Relaxed structures: amorphous Si75Sr25 oxynitride with 67% N

A learned potential made each cell by melting and quenching, and DFT then relaxed it at 0 K.

A cell of the glass, with its volume free (N38O18Si32Sr11), relaxed in r2SCAN+rVV10:
99
Lattice="10.9545 0 0 0 10.9545 0 0 0 10.9545" pbc="T T T"
Si 1.76 2.817 0.301
Si 2.589 8.462 0.368
O 0.883 9.088 0.492
N 8.923 9.199 0.585
O 6.896 7.794 0.68
N 2.428 1.415 0.91
N 0.43 6.096 1.078
O 0.606 3.425 1.245
Si 8.375 3.457 1.359
O 7.179 4.699 1.537
Sr 6.079 0.404 1.76
O 7.899 2.019 1.833
N 3.04 7.73 1.831
Si 8.019 8.387 1.775
Si 0.118 4.774 2.05
N 9.414 4.322 2.431
Si 2.565 0.866 2.522
Si 8.161 5.476 2.666
N 8.591 7.154 2.722
Sr 0.38 7.871 2.806
O 7.331 9.511 2.767
Sr 3.257 5.29 3.054
N 4.086 1.164 3.191
N 2.19 10.046 3.226
Si 3.282 8.59 3.284
N 1.229 1.431 3.544
N 0.856 4.947 3.542
N 4.756 9.417 3.654
Sr 9.445 1.714 3.775
N 10.3 10.144 4.077
N 7.503 5.611 4.223
Si 6.38 9.442 4.154
Si 0.912 10.758 4.16
Si 4.422 0.035 4.398
Si 8.131 7.231 4.468
N 3.032 7.379 4.529
O 7.192 2.768 4.586
N 5.061 4.496 4.736
N 6.202 0.137 4.755
Si 6.703 4.328 4.99
Si 0.321 4.548 5.058
N 9.708 7.581 5.098
N 6.976 8.248 5.148
Si 1.569 2.015 5.164
O 0.207 2.921 5.525
Si 10.295 9.184 5.503
Si 6.722 1.531 5.62
N 2.698 3.152 5.559
N 9.666 4.83 5.605
Si 1.954 7.295 5.822
N 1.079 8.796 5.777
N 1.125 0.464 5.891
Si 4.239 3.586 5.899
N 3.665 10.832 5.952
N 0.887 5.933 6.063
Si 10.185 6.389 6.189
Sr 5.053 6.779 6.272
O 7.988 1.163 6.515
Si 2.097 10.102 6.504
N 5.353 2.171 6.577
N 7.142 4.384 6.707
O 9.517 9.726 6.783
Si 8.809 4.629 7.036
O 2.805 7.064 7.25
Si 4.188 0.854 7.325
Sr 7.149 9.813 7.334
N 4.464 4.458 7.424
N 9.176 6.296 7.549
Sr 10.069 0.906 7.653
Si 5.907 3.656 7.704
Sr 2.181 4.132 8.093
N 2.307 9.557 8.051
O 3.06 1.724 8.153
N 5.068 0.038 8.45
N 9.267 3.611 8.355
Si 2.993 8.101 8.567
N 4.737 8.134 8.786
Si 8.932 6.926 9.081
O 7.873 8.208 9.143
N 6.406 3.501 9.312
Si 7.972 4.026 9.532
O 0.311 5.059 9.551
Si 4.873 9.716 9.592
O 10.354 10.383 9.61
Si 10.387 3.675 9.736
O 7.946 5.708 9.707
Sr 1.705 0.119 9.798
O 0.63 2.534 9.83
N 10.331 7.514 9.852
N 2.236 7.261 10.011
Sr 4.577 1.914 10.149
Sr 5.319 6.219 10.345
Si 0.665 6.478 10.429
N 6.349 10.168 10.444
Si 7.469 9.002 10.542
O 2.895 3.767 10.603
Si 10.381 9.112 10.577
N 3.574 9.702 10.731
N 9.028 3.489 10.764

A cell of the glass, with its volume free (N38O19Si33Sr10), relaxed in r2SCAN+rVV10:
100
Lattice="10.9501 0 0 0 10.9501 0 0 0 10.9501" pbc="T T T"
Sr 4.189 2.759 0.044
Si 0.352 4.487 0.049
Sr 8.789 2.736 0.091
N 4.342 9.957 0.149
Sr 9.411 10.131 0.06
Sr 7.087 7.066 0.168
Si 6.03 10.463 0.266
N 3.785 5.195 0.639
N 1.055 6.06 0.553
O 7.137 9.371 0.598
N 9.772 4.901 0.749
Si 10.383 6.632 0.741
Si 1.483 1.654 1.142
N 1.384 3.535 1.105
Si 2.183 5.105 1.425
N 5.536 0.603 1.542
N 0.059 0.793 1.531
O 8.197 1.077 1.631
Si 3.942 10.828 1.635
N 7.324 4.559 1.921
Si 4.389 5.794 2.109
N 9.346 6.887 2.086
O 5.373 7.037 2.121
N 2.77 1.081 2.189
Si 8.85 5.173 2.153
Si 6.894 1.021 2.501
N 2.75 5.831 2.879
Si 10.637 10.871 2.916
N 4.742 4.359 3.025
N 9.315 9.587 3.025
O 3.648 9.901 2.969
Si 6.38 4.059 3.231
Si 9.439 7.935 3.412
N 6.476 2.359 3.54
O 9.312 4.791 3.72
N 1.135 10.154 3.694
Si 2.636 0.279 3.779
N 6.862 10.915 3.982
Si 3.401 4.725 4.08
Sr 5.024 8.322 4.082
O 10.885 7.742 4.207
N 9.835 0.7 4.296
O 8.313 7.195 4.384
Si 8.506 10.414 4.401
O 4.148 0.758 4.54
N 2.146 3.707 4.476
Si 5.702 1.19 4.567
N 6.812 4.923 4.723
Si 1.083 8.807 4.772
Si 8.364 5.616 4.863
Sr 0.46 5.443 5.055
N 1.723 1.045 5.267
N 4.209 5.764 5.313
N 2.452 8.04 5.255
Si 0.115 0.417 5.483
Si 2.131 2.65 5.759
Sr 8.356 2.678 5.773
N 8.432 9.618 5.859
Si 5.746 5.364 6.009
O 5.931 1.716 6.08
O 0.195 9.703 6.067
Si 3.046 6.789 6.216
N 9.107 5.14 6.274
O 10.288 1.166 6.719
N 3.497 3.084 6.713
O 6.285 6.771 6.793
N 1.952 5.778 6.965
Si 9.585 9.136 7.022
Si 5.039 2.671 7.178
N 1.153 3.149 7.21
N 5.977 4.148 7.256
O 3.974 7.45 7.376
N 9.859 7.534 7.423
Si 2.485 4.325 7.65
Si 8.999 6.14 7.62
Sr 6.74 10.308 7.562
N 7.989 1.64 8.083
Si 9.513 0.846 8.179
Si 5.387 7.263 8.156
N 9.412 10.128 8.391
Sr 2.418 0.737 8.451
N 5.068 1.658 8.523
Si 0.178 3.043 8.576
Si 6.64 4.75 8.775
N 8.07 5.613 8.879
Sr 1.069 7.378 8.946
N 5.517 8.703 9.008
O 2.649 9.451 8.981
Si 6.647 1.805 9.071
N 3.109 4.476 9.18
N 10.514 1.673 9.269
N 5.474 5.933 9.317
N 0.097 4.459 9.365
O 6.659 3.364 9.789
Si 3.947 8.897 9.759
Si 3.871 5.726 9.967
O 6.801 0.553 10.149
O 3.407 7.325 10.099
O 2.196 1.44 10.644
O 10.11 7.779 10.627

A cell of the glass, with its volume free (N38O19Si32Sr12), relaxed in r2SCAN+rVV10:
101
Lattice="11.0587 0 0 0 11.0587 0 0 0 11.0587" pbc="T T T"
Si 4.638 0.824 0.215
N 10.995 7.72 0.237
N 6.217 0.271 0.425
N 3.54 10.614 0.413
O 0.189 1.099 0.52
O 7.255 6.028 0.513
Si 3.542 6.235 0.461
Sr 0.059 3.699 0.66
Si 3.217 3.408 0.934
Si 1.121 6.731 1.027
O 4.374 2.192 1.109
N 4.161 4.803 1.124
Sr 5.056 8.886 1.229
O 9.388 10.305 1.256
O 2.737 7.407 1.444
Sr 8.334 1.548 1.746
O 7.047 3.607 1.692
Sr 0.781 9.889 1.702
Si 7.726 5.092 1.792
N 9.374 5.286 1.846
Sr 8.761 7.902 1.831
O 2.075 3.189 2.001
N 0.769 6.113 2.55
Si 10.448 5.323 3.139
Sr 5.213 3.616 3.302
O 10.22 8.873 3.325
N 7.103 5.712 3.364
Sr 1.341 1.882 3.663
N 10.617 3.69 3.697
N 5.367 8.126 3.706
O 2.025 9.634 3.67
Sr 2.63 7.157 3.907
Si 5.868 6.603 4.243
O 7.057 10.233 4.268
N 9.653 6.424 4.413
N 9.128 1.389 4.538
O 4.55 5.686 4.548
Si 10.294 7.988 4.619
Si 5.601 9.496 4.648
N 6.315 1.701 4.664
N 4.318 10.639 4.673
Si 8.136 5.685 4.808
Si 7.613 0.679 4.925
Si 9.655 2.992 4.874
N 3.519 2.406 5.022
Si 2.605 10.19 5.059
Si 4.818 1.22 5.197
N 8.449 4.15 5.559
N 6.949 6.614 5.648
N 1.753 0.42 5.793
N 10.95 8.747 5.9
N 2.635 8.853 6.239
N 1.248 6.275 6.344
Si 2.84 1.563 6.399
Sr 3.342 4.742 6.456
N 5.657 9.003 6.509
O 7.877 11.054 6.453
N 10.546 3.069 6.564
Sr 10.43 0.02 6.656
Si 1.131 7.95 6.71
N 4.457 1.058 6.904
Si 6.739 7.527 7.032
Si 9.175 4.01 7.092
Si 3.982 8.87 7.304
Si 7.115 9.905 7.344
N 7.964 8.503 7.638
N 2.219 2.487 7.718
O 9.686 5.486 7.701
Si 0.304 5.938 7.733
O 3.896 7.338 7.803
Si 0.561 2.984 7.908
Si 4.875 0.354 8.349
O 8.395 3.121 8.256
O 6.2 6.555 8.31
N 0.434 7.567 8.388
N 0.888 4.567 8.609
N 3.962 9.957 8.602
N 6.452 10.847 8.591
N 3.872 4.988 8.907
N 10.758 1.912 9.01
Si 4.624 6.507 9.019
Si 2.826 1.95 9.303
N 1.957 0.478 9.464
Si 9.114 2.256 9.517
N 4.47 1.48 9.593
Si 2.337 4.724 9.603
Sr 8.5 6.955 9.592
N 10.74 10.075 9.812
Si 0.481 8.464 9.856
Si 0.401 0.662 10.035
N 8.578 0.694 10.022
Si 2.926 10.195 9.961
O 2.031 8.869 10.097
Si 7.09 10.886 10.144
N 2.45 3.18 10.412
O 7.936 9.395 10.439
Sr 6.019 4.018 10.561
N 4.624 7.115 10.564
Si 9.324 10.338 10.723
O 8.923 3.202 10.78
N 1.947 5.789 10.871

A cell of the glass, with its volume free (N38O19Si33Sr10), relaxed in r2SCAN+rVV10:
100
Lattice="11.0122 0 0 0 11.0122 0 0 0 11.0122" pbc="T T T"
O 0 1.516 0.266
N 2.855 1.672 0.371
N 10.205 8.203 0.381
N 8.707 5.175 0.477
O 4.324 7.759 0.629
N 5.241 0.259 0.691
Si 2.206 4.779 0.715
N 1.879 6.491 0.701
O 7.607 9.867 0.852
Si 0.547 7.512 1.157
Sr 7.798 7.451 1.324
Si 9.934 4.965 1.529
Si 6.314 10.483 1.646
Si 10.445 1.936 1.833
N 1.279 8.813 2.037
Sr 2.883 10.979 2.146
N 2.341 3.999 2.16
Sr 4.969 3.987 2.239
N 10.651 6.335 2.227
Si 4.766 7.699 2.246
O 8.991 1.306 2.253
N 10.477 3.592 2.282
Sr 9.958 10.035 2.264
O 5.806 6.457 2.488
N 5.574 9.185 2.582
N 0.731 1.473 2.829
O 7.033 3.062 2.853
Si 1.129 3.18 2.924
N 6.741 0.235 3.165
Si 7.655 1.688 3.307
Si 2.072 8.032 3.279
N 3.619 7.618 3.481
Si 10.547 6.879 3.843
O 9.329 8.029 3.753
Si 6.113 9.905 4.063
O 4.088 4.228 4.445
O 3.245 0.684 4.473
O 1.287 3.479 4.534
N 0.964 7.717 4.467
N 9.63 10.487 4.947
N 8.03 1.824 4.998
Sr 5.409 6.314 5.02
N 7.212 8.966 4.999
N 10.571 5.78 5.082
Si 8.916 8.957 5.119
Si 2.67 4.133 5.152
Sr 0.988 0.897 5.472
N 5.157 10.154 5.565
Si 4.187 0.554 5.75
Sr 9.25 3.996 5.716
O 2.366 5.663 5.673
Si 0.958 6.48 5.694
Si 8.965 0.642 5.97
N 5.216 1.862 6.236
Si 6.896 1.769 6.348
N 2.835 3.112 6.516
Si 6.615 9.68 6.497
N 9.241 8.201 6.629
O 5.423 4.526 6.702
N 7.442 0.179 6.864
N 7.587 5.887 6.865
O 0.594 9.91 6.926
Si 4.477 3.222 6.966
O 3.178 0.332 7.08
N 9.867 1.678 7.054
N 0.949 7.288 7.191
Si 10.791 8.577 7.269
N 7.436 3.002 7.455
Sr 3.033 8.846 7.477
Si 6.789 4.638 7.633
Si 7.909 7.379 7.64
N 6.647 8.583 7.76
Si 2.356 3.401 8.148
N 1.252 4.664 8.195
Si 8.884 2.432 8.333
N 4.039 3.579 8.614
Si 1.466 6.387 8.58
Si 2.899 0.607 8.72
N 1.747 1.943 8.923
O 10.369 8.746 8.857
N 9.429 4.012 9.029
Sr 10.801 0.08 9.093
N 2.896 7.065 9.15
O 4.428 0.89 9.273
N 8.442 6.886 9.32
O 2.233 10.298 9.27
Si 0.025 4.579 9.434
N 6.53 4.797 9.376
O 8.632 1.312 9.453
N 0.063 6.271 9.599
Sr 6.869 10.705 9.583
Si 4.946 4.168 9.949
Si 8.227 5.173 9.86
Si 9.969 7.522 9.885
Si 1.464 2.234 10.693
N 0.994 3.909 10.753
Si 3.314 6.772 10.754
Si 4.437 1.432 10.88
O 5.309 2.853 10.889
N 3.855 5.097 10.961

A cell of the glass, with its volume free (N38O18Si32Sr11), relaxed in r2SCAN+rVV10:
99
Lattice="11.0305 0 0 0 11.0305 0 0 0 11.0305" pbc="T T T"
N 9.421 0.878 0.017
N 2.888 4.272 0.018
Si 10.068 2.449 0.189
Si 4.017 5.486 0.166
O 5.463 8.27 0.239
Si 6.602 7.018 0.367
N 3.309 9.908 0.537
O 3.852 1.258 0.618
O 9.692 5.824 0.603
Si 9.358 7.549 0.578
Si 1.78 3.346 0.824
N 3.187 6.903 0.863
N 5.589 5.53 1.02
Si 4.035 8.429 0.977
Sr 7.289 10.584 1.008
N 7.804 7.858 1.238
N 10.556 8.279 1.543
N 9.461 3.173 1.644
Si 3.276 0.195 1.76
Si 9.535 4.889 1.971
Si 6.374 4.398 2.064
N 6.584 2.563 2.185
O 1.818 0.443 2.332
N 1.356 3.498 2.39
N 7.932 5.141 2.571
Si 3.1 6.919 2.634
Sr 10.642 10.635 2.604
Si 8.317 2.334 2.729
N 4.176 8.327 2.722
N 4.537 0.102 2.947
O 8.511 0.718 2.873
Si 0.015 7.458 2.901
N 10.797 5.698 3.013
O 4.107 2.864 3.106
N 1.683 7.618 3.168
Si 5.337 1.74 3.309
Si 1.298 4.762 3.449
N 3.074 5.426 3.456
Sr 6.725 7.343 3.544
N 5.859 4.741 3.729
Si 4.211 9.642 3.942
Si 4.243 4.275 4.057
Si 7.574 4.457 4.153
Sr 2.063 2.045 4.288
N 8.499 3.086 4.264
N 10.8 8.476 4.361
Si 1.548 8.31 4.712
N 2.595 9.722 4.77
N 5.738 1.616 4.919
N 5.441 9.103 4.897
O 1.094 4.231 4.956
N 8.095 8.588 5.326
O 7.837 5.545 5.356
Si 9.701 8.897 5.593
N 4.008 3.816 5.666
Sr 8.082 1.288 5.872
Sr 10.459 5.567 5.861
Si 6.707 9.354 5.857
O 9.962 10.523 5.874
Si 5.229 2.71 6.099
N 1.688 7.289 6.056
N 1.3 0.987 6.318
Si 2.297 10.588 6.273
N 6.751 3.394 6.776
O 3.814 10.77 6.821
Si 7.293 5.026 6.871
Si 0.041 0.065 7.019
Sr 3.593 5.968 7.026
O 10.267 8.028 6.955
N 6.842 10.156 7.244
Si 0.935 8.072 7.337
N 1.144 9.752 7.264
N 6.091 6.03 7.464
N 4.912 2.019 7.715
N 8.76 5.078 7.716
Si 4.129 0.576 8.172
Si 6.397 2.716 8.345
N 10.248 0.609 8.358
Sr 8.185 7.916 8.37
Sr 1.57 2.599 8.562
O 0.218 4.737 8.629
Si 6.723 10.878 8.71
N 7.468 1.433 8.762
O 1.389 7.613 8.793
Si 9.7 4.442 8.85
Si 6.016 5.593 9.111
N 2.763 0.543 9.2
Si 8.954 0.681 9.44
O 6.205 3.938 9.389
N 5.19 10.875 9.428
O 4.429 5.871 9.612
O 7.975 10.248 9.63
O 9.324 3.368 9.956
N 7.131 6.466 9.96
Sr 0.695 9.906 9.979
O 9.838 7.945 10.106
Si 3.813 0.114 10.432
Sr 0.927 6.215 10.566
N 0.684 2.576 10.889

A cell of the glass, with its volume free (N38O20Si33Sr11), relaxed in r2SCAN+rVV10:
102
Lattice="10.9477 0 0 0 10.9477 0 0 0 10.9477" pbc="T T T"
N 8.142 2.953 0.145
Si 3.279 3.495 0.098
N 3.707 5.259 0.129
Sr 5.666 1.13 0.359
N 10.541 1.715 0.382
N 1.596 3.953 0.401
O 9.108 5.952 0.368
N 4.828 9.593 0.357
N 7.16 8.093 0.554
N 7.969 0.148 0.806
Si 3.232 9.526 0.808
Si 8.461 9.464 0.835
Si 2.209 5.477 1.043
Si 0.393 2.953 1.173
N 0.775 6.561 1.219
Si 10.199 5.807 1.55
N 3.898 2.737 1.568
Si 8.683 3.344 1.696
N 10.222 4.113 1.817
N 3.046 10.894 1.911
Si 2.826 1.558 2.293
O 2.697 8.557 2.256
N 9.18 9.124 2.316
N 1.271 2.219 2.425
Sr 6.232 6.1 2.488
O 7.533 4.093 2.629
N 2.689 5.983 2.638
Si 1.565 7.31 2.6
O 8.696 2.08 2.828
O 9.419 6.401 2.861
Sr 10.524 0.378 3.162
Si 4.562 2.889 3.213
N 5.946 1.967 3.274
Sr 6.748 10.333 3.321
Si 9.619 7.953 3.42
Si 3.055 9.883 3.375
Si 7.372 2.71 3.665
O 4.624 4.491 3.717
N 0.424 7.883 3.737
N 3.237 2.024 3.961
Si 1.59 2.756 4.052
N 4.504 9.683 4.142
Si 3.26 5.451 4.216
N 1.85 10.152 4.433
N 1.797 4.41 4.521
O 6.099 7.686 4.483
O 3.594 7.057 4.722
O 7.492 5.572 4.768
N 0.342 2.117 4.912
N 8.678 8.069 4.88
Si 0.76 9.042 5.013
Sr 9.739 4.403 5.12
Si 4.676 8.307 5.102
O 7.723 2.916 5.202
Si 7.392 7.053 5.328
N 10.375 10.062 5.373
O 7.647 10.587 5.5
Si 8.835 9.545 5.811
O 3.608 4.988 5.993
Sr 3.479 0.452 6.173
Si 2.108 4.369 6.216
Sr 5.97 4.378 6.339
Si 0.48 1.937 6.578
N 0.873 8.336 6.608
N 4.756 8.591 6.771
O 1.881 2.954 6.972
O 1.267 5.537 6.96
N 9.747 6.102 7.048
N 6.99 6.968 7.007
O 10.193 2.762 7.229
Si 0.007 9.92 7.235
N 0.914 0.459 7.259
Sr 7.894 1.456 7.265
O 4.922 2.257 7.294
Si 0.244 6.88 7.365
N 9.208 9.471 7.509
Sr 3.187 6.887 7.738
Si 8.305 6.121 7.91
Si 5.935 8.101 7.881
N 7.999 4.522 8.481
N 4.692 4.746 8.573
Si 4.674 3.034 8.702
N 6.719 9.315 8.937
O 0.385 9.636 8.871
Sr 10.554 4.302 9.003
N 0.789 6.944 9.021
Si 8.458 8.954 8.956
N 8.386 7.22 9.191
O 8.911 0.996 9.261
N 5.166 7.367 9.402
O 6.169 2.762 9.511
Sr 1.328 0.717 9.709
Si 0.975 8.419 9.716
N 3.531 2.4 9.803
Si 7.285 3.931 9.901
Si 5.008 5.692 9.928
Si 5.874 8.669 10.388
O 9.294 9.272 10.361
N 6.59 5.379 10.716
Si 7.796 6.686 10.667
N 2.053 9.148 10.687
Si 8.922 1.294 10.812
